Relaxed structures: I41/a CaWO4(001) on R-3m Sb2Te3(0001)

3 cells of CaWO4(001) on 5 of Sb2Te3(0001), with [110] along [10-10]; the film is strained by +0.4% and −3.4% in the plane and +1.2% along its normal. The learned potential PET-MAD placed the film on the substrate, for up to three pairs of terminations. DFT then relaxed up to 6 Å on each side of the interface, with the rest of the substrate held and the rest of the film rigid, and the same atoms of each slab alone.

The interface (21 Ca, 84 O, 30 Sb, 45 Te and 21 W atoms), relaxed in r2SCAN+rVV10:
201
Lattice="0 7.4168 0 -10.7052 -3.7084 0 0 0 64" pbc="T T F"
Te -8.559 0 7.077
Te -4.277 0 7.077
Te -10.701 3.709 7.077
Te -6.418 3.709 7.077
Te -2.136 3.709 7.077
Sb -8.56 -2.469 8.768
Sb -10.701 1.239 8.768
Sb -6.419 1.239 8.768
Sb -2.137 1.239 8.768
Sb -4.278 4.948 8.768
Te -10.703 -1.234 10.74
Te -6.421 -1.234 10.74
Te -8.562 2.474 10.74
Te -4.28 2.474 10.74
Te -2.139 6.183 10.74
Sb -8.564 0 12.708
Sb -4.282 0 12.708
Sb 0 0 12.708
Sb -6.423 3.708 12.708
Sb -2.141 3.708 12.708
Te -8.564 -2.472 14.409
Te -6.423 1.236 14.409
Te -2.141 1.236 14.409
Te -4.282 4.944 14.409
Te 0 4.944 14.409
Te -6.423 -1.236 17.438
Te -8.564 2.472 17.438
Te -4.282 2.472 17.438
Te 0 2.472 17.438
Te -2.141 6.181 17.438
Sb -8.564 0 19.139
Sb -4.282 0 19.139
Sb 0 0 19.139
Sb -6.423 3.708 19.139
Sb -2.141 3.708 19.139
Te -8.564 -2.472 21.113
Te -6.423 1.236 21.113
Te -2.141 1.236 21.113
Te -4.282 4.944 21.113
Te 0 4.944 21.113
Sb -6.423 -1.236 23.087
Sb -8.564 2.472 23.087
Sb -4.282 2.472 23.087
Sb 0 2.472 23.087
Sb -2.141 6.181 23.087
Te -8.564 0 24.788
Te -4.282 0 24.788
Te 0 0 24.788
Te -6.423 3.708 24.788
Te -2.141 3.708 24.788
Te -8.564 -2.472 27.817
Te -6.423 1.236 27.817
Te -2.141 1.236 27.817
Te -4.282 4.944 27.817
Te 0 4.944 27.817
Sb -6.423 -1.236 29.518
Sb -8.564 2.472 29.518
Sb -4.282 2.472 29.518
Sb 0 2.472 29.518
Sb -2.141 6.181 29.518
Te -8.545 0.002 31.492
Te -4.291 -0.019 31.517
Te -0.006 0.018 31.482
Te -6.39 3.687 31.513
Te -2.172 3.698 31.492
Sb -10.703 1.217 33.447
Sb -8.571 -2.499 33.463
Sb -6.44 1.196 33.513
Sb -2.124 1.194 33.469
Sb -4.277 4.902 33.54
Te -10.671 -1.235 35.087
Te -8.631 2.448 35.138
Te -6.452 -1.274 35.212
Te -4.277 2.44 35.204
Te -2.079 6.168 35.191
O -4.175 0.175 37.904
O -0.162 1.016 37.949
O -7.263 1.089 37.92
O -0.608 3.874 37.938
O -7.71 3.953 37.937
O -3.727 4.722 37.918
W -3.945 -1.253 38.914
Ca -7.496 -1.201 38.87
W -7.501 2.511 38.935
Ca -3.948 2.457 38.865
Ca -0.381 6.162 38.875
W -0.377 2.451 38.958
O -5.471 -1.541 39.836
O -9.54 -0.937 39.844
O -9.04 2.179 39.827
O -2.415 6.478 39.824
O -1.916 2.162 39.857
O -5.971 2.786 39.852
O -7.157 0.376 40.73
O -0.024 0.38 40.728
O -4.296 0.864 40.727
O -3.589 4.081 40.729
O -7.86 4.568 40.726
O -0.724 4.565 40.728
Ca -9.292 0.622 41.682
Ca -2.163 0.611 41.684
Ca -5.723 4.332 41.685
W -9.293 -3.087 41.759
W -5.725 0.621 41.762
W -2.158 4.322 41.761
O -9.555 -1.581 42.699
O -5.466 -0.887 42.702
O -5.988 2.128 42.703
O -9.037 2.821 42.698
O -1.9 2.817 42.704
O -2.421 5.832 42.697
O -7.788 0.28 43.519
O -0.652 0.28 43.519
O -3.67 0.957 43.514
O -4.22 3.989 43.519
O -7.238 4.666 43.514
O -0.101 4.666 43.514
W -7.51 -1.236 44.45
Ca -3.941 -1.237 44.548
Ca -7.509 2.472 44.548
W -3.941 2.472 44.45
Ca -0.372 2.472 44.548
W -0.373 6.18 44.45
O -8.895 -1.589 45.504
O -6.12 -0.891 45.5
O -5.327 2.119 45.504
O -9.688 2.818 45.5
O -2.551 2.818 45.5
O -1.758 5.827 45.504
O -10.678 0.265 46.414
O -3.541 0.265 46.414
O -7.904 0.965 46.418
O -0.767 0.965 46.418
O -7.109 3.974 46.414
O -4.336 4.673 46.418
Ca -9.292 -3.091 47.37
Ca -5.724 0.617 47.37
Ca -2.156 4.326 47.37
W -9.293 0.619 47.468
W -2.156 0.619 47.468
W -5.724 4.327 47.468
O -6.004 -1.573 48.401
O -9.023 -0.897 48.402
O -9.572 2.135 48.401
O -2.435 2.135 48.401
O -5.454 2.811 48.402
O -1.886 6.52 48.402
O -4.22 0.28 49.215
O -7.238 0.958 49.209
O -0.101 0.958 49.209
O -7.788 3.989 49.215
O -0.652 3.989 49.215
O -3.67 4.666 49.209
W -3.941 -1.236 50.146
W -7.51 2.472 50.146
W -0.373 2.472 50.146
Ca -7.509 -1.237 50.244
Ca -3.941 2.472 50.244
Ca -0.372 6.18 50.244
O -5.327 -1.589 51.199
O -9.688 -0.891 51.196
O -8.895 2.119 51.199
O -1.758 2.119 51.199
O -6.12 2.818 51.196
O -2.551 6.526 51.196
O -10.697 -3.422 52.147
O -7.128 0.286 52.147
O -4.319 0.944 52.15
O -3.56 3.995 52.147
O -7.888 4.653 52.15
O -0.751 4.653 52.15
Ca -9.294 0.614 53.103
Ca -2.158 0.614 53.103
Ca -5.726 4.322 53.103
W -9.293 -3.093 53.181
W -5.725 0.616 53.181
W -2.156 4.324 53.181
O -9.574 -1.553 54.072
O -5.461 -0.926 54.072
O -6.005 2.155 54.072
O -9.029 2.782 54.072
O -1.893 2.782 54.072
O -2.437 5.864 54.072
O -7.744 0.327 54.982
O -0.607 0.327 54.982
O -3.728 0.901 54.977
O -4.176 4.035 54.982
O -7.296 4.609 54.977
O -0.16 4.609 54.977
W -7.521 -1.242 55.872
Ca -3.951 -1.242 55.875
Ca -7.519 2.466 55.875
W -3.953 2.467 55.872
Ca -0.383 2.466 55.875
W -0.384 6.175 55.872
O -8.95 -1.404 56.886
O -6.092 -1.077 56.884
O -5.381 2.305 56.886
O -9.66 2.632 56.884
O -2.524 2.632 56.884
O -1.813 6.013 56.886

The strained slab of I41/a CaWO4(001) alone (21 Ca, 84 O and 21 W atoms), relaxed in r2SCAN+rVV10:
126
Lattice="0 7.4168 0 -10.7052 -3.7084 0 0 0 33.6" pbc="T T F"
O -4.165 0.202 7.315
O -7.288 1.032 7.316
O -0.151 1.037 7.315
O -7.733 3.915 7.316
O -0.594 3.919 7.316
O -3.722 4.737 7.317
Ca -7.508 -1.235 8.308
W -3.941 -1.238 8.308
W -7.509 2.474 8.308
Ca -3.941 2.471 8.307
W -0.372 2.478 8.308
Ca -0.371 6.186 8.307
O -5.462 -1.539 9.236
O -9.555 -0.93 9.233
O -9.03 2.17 9.236
O -1.894 2.171 9.235
O -5.986 2.778 9.233
O -2.418 6.485 9.232
O -7.155 0.362 10.148
O -0.019 0.362 10.149
O -4.293 0.877 10.147
O -3.587 4.07 10.148
O -7.862 4.585 10.147
O -0.725 4.585 10.147
Ca -9.293 0.619 11.093
Ca -2.156 0.619 11.092
Ca -5.725 4.327 11.093
W -9.293 -3.089 11.178
W -5.724 0.619 11.178
W -2.156 4.327 11.177
O -9.561 -1.581 12.114
O -5.46 -0.889 12.116
O -5.993 2.127 12.114
O -9.028 2.819 12.116
O -1.892 2.819 12.115
O -2.425 5.836 12.113
O -7.787 0.281 12.941
O -0.65 0.281 12.941
O -3.668 0.958 12.935
O -4.218 3.989 12.941
O -7.237 4.666 12.935
O -0.1 4.666 12.935
W -7.508 -1.236 13.872
W -3.94 2.472 13.872
W -0.371 6.181 13.872
Ca -3.939 -1.236 13.97
Ca -7.507 2.472 13.97
Ca -0.37 2.472 13.97
O -8.894 -1.589 14.925
O -6.118 -0.89 14.922
O -5.325 2.119 14.925
O -9.687 2.818 14.922
O -2.55 2.818 14.922
O -1.757 5.828 14.925
O -10.676 0.266 15.836
O -3.539 0.266 15.836
O -7.903 0.965 15.839
O -0.766 0.965 15.839
O -7.108 3.974 15.836
O -4.334 4.674 15.839
Ca -9.291 -3.091 16.792
Ca -5.722 0.618 16.792
Ca -2.154 4.326 16.792
W -9.291 0.619 16.889
W -2.155 0.619 16.889
W -5.723 4.328 16.889
O -6.002 -1.573 17.822
O -9.021 -0.897 17.823
O -9.57 2.135 17.822
O -2.434 2.135 17.822
O -5.453 2.812 17.823
O -1.884 6.52 17.823
O -4.218 0.281 18.637
O -7.237 0.958 18.631
O -0.1 0.958 18.631
O -7.787 3.989 18.637
O -0.65 3.989 18.637
O -3.668 4.666 18.631
W -3.94 -1.236 19.568
W -7.508 2.472 19.568
W -0.371 2.472 19.568
Ca -7.507 -1.236 19.665
Ca -3.939 2.472 19.665
Ca -0.37 6.181 19.665
O -5.325 -1.589 20.621
O -9.687 -0.89 20.617
O -8.894 2.119 20.621
O -1.757 2.119 20.621
O -6.118 2.818 20.617
O -2.55 6.526 20.617
O -10.695 -3.422 21.569
O -7.127 0.287 21.569
O -4.317 0.945 21.571
O -3.558 3.995 21.569
O -7.886 4.653 21.571
O -0.749 4.653 21.571
Ca -9.293 0.614 22.524
Ca -2.156 0.614 22.524
Ca -5.724 4.323 22.524
W -9.292 -3.092 22.603
W -5.723 0.616 22.603
W -2.155 4.324 22.603
O -9.572 -1.553 23.493
O -5.459 -0.926 23.493
O -6.004 2.156 23.493
O -9.028 2.783 23.493
O -1.891 2.783 23.493
O -2.435 5.864 23.493
O -7.742 0.328 24.404
O -0.606 0.328 24.404
O -3.726 0.901 24.398
O -4.174 4.036 24.404
O -7.295 4.609 24.398
O -0.158 4.61 24.398
W -7.52 -1.241 25.293
Ca -3.949 -1.242 25.296
Ca -7.518 2.467 25.296
W -3.951 2.467 25.293
Ca -0.381 2.467 25.296
W -0.383 6.175 25.293
O -8.948 -1.403 26.308
O -6.09 -1.076 26.306
O -5.38 2.305 26.308
O -9.659 2.632 26.306
O -2.522 2.632 26.306
O -1.811 6.014 26.308
